Relaxed structures from a DFT study of the etch step *ReF + *F → ReF2(g) (the Re is an adatom, and takes F from the terrace) on Re(0001) with 1.0 F per nm² on its terrace

They can include metastable forms and reference structures, such as a clean host or a free molecule. Learned potentials proposed many of the starting structures, and made any amorphous part.

A slab (2 F and 65 Re atoms), relaxed in r2SCAN+rVV10 with the first 32 atoms held:
67
Lattice="11.006 0 0 -5.503 9.5315 0 0 0 22.5" pbc="T T F"
Re 0 1.589 6
Re 2.752 1.589 6
Re 5.503 1.589 6
Re 8.255 1.589 6
Re -1.376 3.971 6
Re 1.376 3.971 6
Re 4.127 3.971 6
Re 6.879 3.971 6
Re -2.752 6.354 6
Re 0 6.354 6
Re 2.752 6.354 6
Re 5.503 6.354 6
Re -4.127 8.737 6
Re -1.376 8.737 6
Re 1.376 8.737 6
Re 4.127 8.737 6
Re 1.376 0.794 8.226
Re 4.127 0.794 8.226
Re 6.879 0.794 8.226
Re 9.63 0.794 8.226
Re 0 3.177 8.226
Re 2.752 3.177 8.226
Re 5.503 3.177 8.226
Re 8.255 3.177 8.226
Re -1.376 5.56 8.226
Re 1.376 5.56 8.226
Re 4.127 5.56 8.226
Re 6.879 5.56 8.226
Re -2.752 7.943 8.226
Re 0 7.943 8.226
Re 2.752 7.943 8.226
Re 5.503 7.943 8.226
Re -0.003 1.588 10.51
Re 2.754 1.583 10.487
Re 8.251 1.587 10.527
Re -1.38 3.971 10.517
Re 6.88 3.966 10.518
Re -2.751 6.356 10.509
Re -0.002 6.355 10.485
Re 5.5 6.358 10.477
Re -4.131 8.732 10.507
Re -1.378 8.741 10.516
Re 1.374 8.744 10.516
Re 4.132 8.737 10.507
Re 5.505 1.583 10.557
Re 1.378 3.973 10.566
Re 4.127 3.965 10.567
Re 2.752 6.351 10.553
Re 1.371 0.785 12.591
Re 4.082 0.77 12.632
Re 6.943 0.757 12.638
Re 9.625 0.792 12.591
Re -0.003 3.154 12.618
Re 5.522 3.247 12.645
Re 8.284 3.189 12.604
Re -1.399 5.561 12.612
Re 6.889 5.56 12.59
Re -2.752 7.949 12.592
Re -0.011 7.924 12.601
Re 5.505 7.949 12.61
Re 2.748 7.955 12.594
Re 2.722 3.126 12.717
Re 1.312 5.6 12.711
Re 4.187 5.572 12.7
F 5.551 1.584 14.105
Re 2.731 4.793 14.513
F 2.683 4.81 16.382

A slab (2 F and 65 Re atoms), relaxed in r2SCAN+rVV10 with the first 32 atoms held:
67
Lattice="11.006 0 0 -5.503 9.5315 0 0 0 22.5" pbc="T T F"
Re 0 1.589 6
Re 2.752 1.589 6
Re 5.503 1.589 6
Re 8.255 1.589 6
Re -1.376 3.971 6
Re 1.376 3.971 6
Re 4.127 3.971 6
Re 6.879 3.971 6
Re -2.752 6.354 6
Re 0 6.354 6
Re 2.752 6.354 6
Re 5.503 6.354 6
Re -4.127 8.737 6
Re -1.376 8.737 6
Re 1.376 8.737 6
Re 4.127 8.737 6
Re 1.376 0.794 8.226
Re 4.127 0.794 8.226
Re 6.879 0.794 8.226
Re 9.63 0.794 8.226
Re 0 3.177 8.226
Re 2.752 3.177 8.226
Re 5.503 3.177 8.226
Re 8.255 3.177 8.226
Re -1.376 5.56 8.226
Re 1.376 5.56 8.226
Re 4.127 5.56 8.226
Re 6.879 5.56 8.226
Re -2.752 7.943 8.226
Re 0 7.943 8.226
Re 2.752 7.943 8.226
Re 5.503 7.943 8.226
Re 0 1.593 10.52
Re 2.764 1.584 10.493
Re 5.502 1.579 10.54
Re 8.252 1.592 10.523
Re -1.378 3.975 10.509
Re 1.375 3.984 10.504
Re 6.874 3.979 10.502
Re -2.744 6.355 10.521
Re -0.003 6.355 10.526
Re 2.737 6.351 10.491
Re 5.52 6.357 10.465
Re -4.125 8.737 10.499
Re -1.375 8.737 10.519
Re 1.373 8.741 10.503
Re 4.131 8.737 10.515
Re 4.137 3.97 10.624
Re 6.932 0.746 12.629
Re 1.369 0.783 12.588
Re 4.07 0.766 12.604
Re 9.619 0.799 12.599
Re -0.018 3.165 12.603
Re 8.284 3.196 12.6
Re 1.405 5.546 12.608
Re -1.384 5.562 12.623
Re 6.852 5.554 12.579
Re -2.749 7.938 12.602
Re -0.004 7.9 12.6
Re 2.729 7.972 12.579
Re 5.516 7.982 12.6
Re 2.686 3.156 12.743
Re 4.143 5.669 12.707
Re 5.554 3.229 12.765
F 5.589 1.428 14.146
Re 4.005 4.149 14.514
F 3.893 4.279 16.384

A slab (2 F and 65 Re atoms), relaxed in r2SCAN+rVV10 with the first 32 atoms held:
67
Lattice="11.006 0 0 -5.503 9.5315 0 0 0 22.5" pbc="T T F"
Re 0 1.589 6
Re 2.752 1.589 6
Re 5.503 1.589 6
Re 8.255 1.589 6
Re -1.376 3.971 6
Re 1.376 3.971 6
Re 4.127 3.971 6
Re 6.879 3.971 6
Re -2.752 6.354 6
Re 0 6.354 6
Re 2.752 6.354 6
Re 5.503 6.354 6
Re -4.127 8.737 6
Re -1.376 8.737 6
Re 1.376 8.737 6
Re 4.127 8.737 6
Re 1.376 0.794 8.226
Re 4.127 0.794 8.226
Re 6.879 0.794 8.226
Re 9.63 0.794 8.226
Re 0 3.177 8.226
Re 2.752 3.177 8.226
Re 5.503 3.177 8.226
Re 8.255 3.177 8.226
Re -1.376 5.56 8.226
Re 1.376 5.56 8.226
Re 4.127 5.56 8.226
Re 6.879 5.56 8.226
Re -2.752 7.943 8.226
Re 0 7.943 8.226
Re 2.752 7.943 8.226
Re 5.503 7.943 8.226
Re 0.001 1.591 10.528
Re 2.764 1.577 10.492
Re 5.491 1.577 10.492
Re 8.253 1.591 10.527
Re -1.376 3.975 10.507
Re 1.374 3.983 10.49
Re 6.88 3.983 10.49
Re 2.743 6.348 10.48
Re 5.511 6.348 10.48
Re -2.747 6.358 10.528
Re -0.005 6.358 10.529
Re -4.121 8.735 10.508
Re 1.37 8.735 10.509
Re 4.127 8.741 10.52
Re 4.127 3.974 10.601
Re -1.376 8.729 10.57
Re 1.337 0.799 12.598
Re 6.917 0.799 12.598
Re 9.63 0.785 12.62
Re 4.127 0.876 12.611
Re -0.007 3.187 12.604
Re 8.261 3.187 12.604
Re -1.376 5.524 12.611
Re 1.394 5.56 12.579
Re 6.861 5.56 12.578
Re -2.816 7.903 12.646
Re 0.065 7.903 12.646
Re 2.74 7.961 12.584
Re 5.514 7.961 12.584
Re 2.709 3.135 12.714
Re 5.545 3.136 12.714
Re 4.127 5.644 12.712
F -1.376 8.751 14.081
Re 4.128 4.002 14.493
F 4.128 3.994 16.371

A molecule (2 F and 1 Re atoms, net moment 1 μB), relaxed in r2SCAN+rVV10:
3
pbc="F F F"
Re 0 0 0
F 0.02 1.803 0.271
F -0.02 -1.803 -0.271

A molecule (2 F and 1 Re atoms, net moment 5 μB), relaxed in r2SCAN+rVV10:
3
pbc="F F F"
Re 0 0 0.001
F 0.015 1.89 0.305
F -0.016 -1.89 -0.306

A slab (2 F and 65 Re atoms), relaxed in r2SCAN+rVV10 with the first 32 atoms held:
67
Lattice="11.006 0 0 -5.503 9.5315 0 0 0 22.5" pbc="T T F"
Re 0 1.589 6
Re 2.752 1.589 6
Re 5.503 1.589 6
Re 8.255 1.589 6
Re -1.376 3.971 6
Re 1.376 3.971 6
Re 4.127 3.971 6
Re 6.879 3.971 6
Re -2.752 6.354 6
Re 0 6.354 6
Re 2.752 6.354 6
Re 5.503 6.354 6
Re -4.127 8.737 6
Re -1.376 8.737 6
Re 1.376 8.737 6
Re 4.127 8.737 6
Re 1.376 0.794 8.226
Re 4.127 0.794 8.226
Re 6.879 0.794 8.226
Re 9.63 0.794 8.226
Re 0 3.177 8.226
Re 2.752 3.177 8.226
Re 5.503 3.177 8.226
Re 8.255 3.177 8.226
Re -1.376 5.56 8.226
Re 1.376 5.56 8.226
Re 4.127 5.56 8.226
Re 6.879 5.56 8.226
Re -2.752 7.943 8.226
Re 0 7.943 8.226
Re 2.752 7.943 8.226
Re 5.503 7.943 8.226
Re 0.001 1.591 10.507
Re 2.749 1.585 10.52
Re 5.499 1.586 10.508
Re 8.256 1.594 10.523
Re -1.374 3.973 10.52
Re 1.378 3.977 10.504
Re 4.128 3.97 10.485
Re 6.884 3.97 10.523
Re -2.749 6.354 10.507
Re 0.006 6.354 10.505
Re 5.501 6.358 10.513
Re -4.13 8.736 10.516
Re -1.38 8.737 10.52
Re 1.375 8.739 10.485
Re 4.13 8.734 10.513
Re 2.751 6.354 10.612
Re 1.368 0.785 12.609
Re 4.126 0.793 12.615
Re 6.875 0.817 12.608
Re 9.64 0.807 12.594
Re 0.003 3.166 12.592
Re 2.771 3.17 12.581
Re 5.52 3.163 12.608
Re 8.261 3.181 12.613
Re 1.342 5.54 12.635
Re -1.384 5.568 12.592
Re 6.894 5.562 12.594
Re -2.763 7.941 12.609
Re 5.49 7.936 12.603
Re 0.003 7.963 12.581
Re 4.178 5.496 12.775
Re 2.721 8.019 12.775
Re 3.207 6.617 14.633
F 1.591 5.683 15.048
F 4.478 7.349 15.778

A slab (2 F and 65 Re atoms), relaxed in r2SCAN+rVV10 with the first 32 atoms held:
67
Lattice="11.006 0 0 -5.503 9.5315 0 0 0 22.5" pbc="T T F"
Re 0 1.589 6
Re 2.752 1.589 6
Re 5.503 1.589 6
Re 8.255 1.589 6
Re -1.376 3.971 6
Re 1.376 3.971 6
Re 4.127 3.971 6
Re 6.879 3.971 6
Re -2.752 6.354 6
Re 0 6.354 6
Re 2.752 6.354 6
Re 5.503 6.354 6
Re -4.127 8.737 6
Re -1.376 8.737 6
Re 1.376 8.737 6
Re 4.127 8.737 6
Re 1.376 0.794 8.226
Re 4.127 0.794 8.226
Re 6.879 0.794 8.226
Re 9.63 0.794 8.226
Re 0 3.177 8.226
Re 2.752 3.177 8.226
Re 5.503 3.177 8.226
Re 8.255 3.177 8.226
Re -1.376 5.56 8.226
Re 1.376 5.56 8.226
Re 4.127 5.56 8.226
Re 6.879 5.56 8.226
Re -2.752 7.943 8.226
Re 0 7.943 8.226
Re 2.752 7.943 8.226
Re 5.503 7.943 8.226
Re -0.002 1.587 10.507
Re 2.751 1.591 10.516
Re 5.505 1.587 10.507
Re 8.255 1.586 10.52
Re -1.38 3.967 10.523
Re 1.38 3.971 10.513
Re 4.123 3.971 10.513
Re 6.883 3.967 10.523
Re -2.752 6.359 10.508
Re -0.002 6.354 10.485
Re 5.505 6.354 10.486
Re -4.125 8.741 10.52
Re -1.378 8.741 10.52
Re 1.379 8.733 10.505
Re 4.124 8.732 10.505
Re 2.752 6.354 10.612
Re 1.381 0.806 12.609
Re 4.122 0.806 12.609
Re 6.868 0.797 12.592
Re 9.641 0.797 12.592
Re -0.006 3.163 12.594
Re 2.752 3.193 12.602
Re 5.509 3.163 12.594
Re 8.254 3.17 12.612
Re -1.397 5.553 12.608
Re 6.9 5.552 12.608
Re -2.751 7.945 12.615
Re -0.016 7.93 12.582
Re 5.519 7.93 12.582
Re 2.751 7.983 12.634
Re 1.296 5.549 12.775
Re 4.207 5.549 12.775
Re 2.752 5.827 14.633
F 2.752 7.691 15.05
F 2.753 4.365 15.784
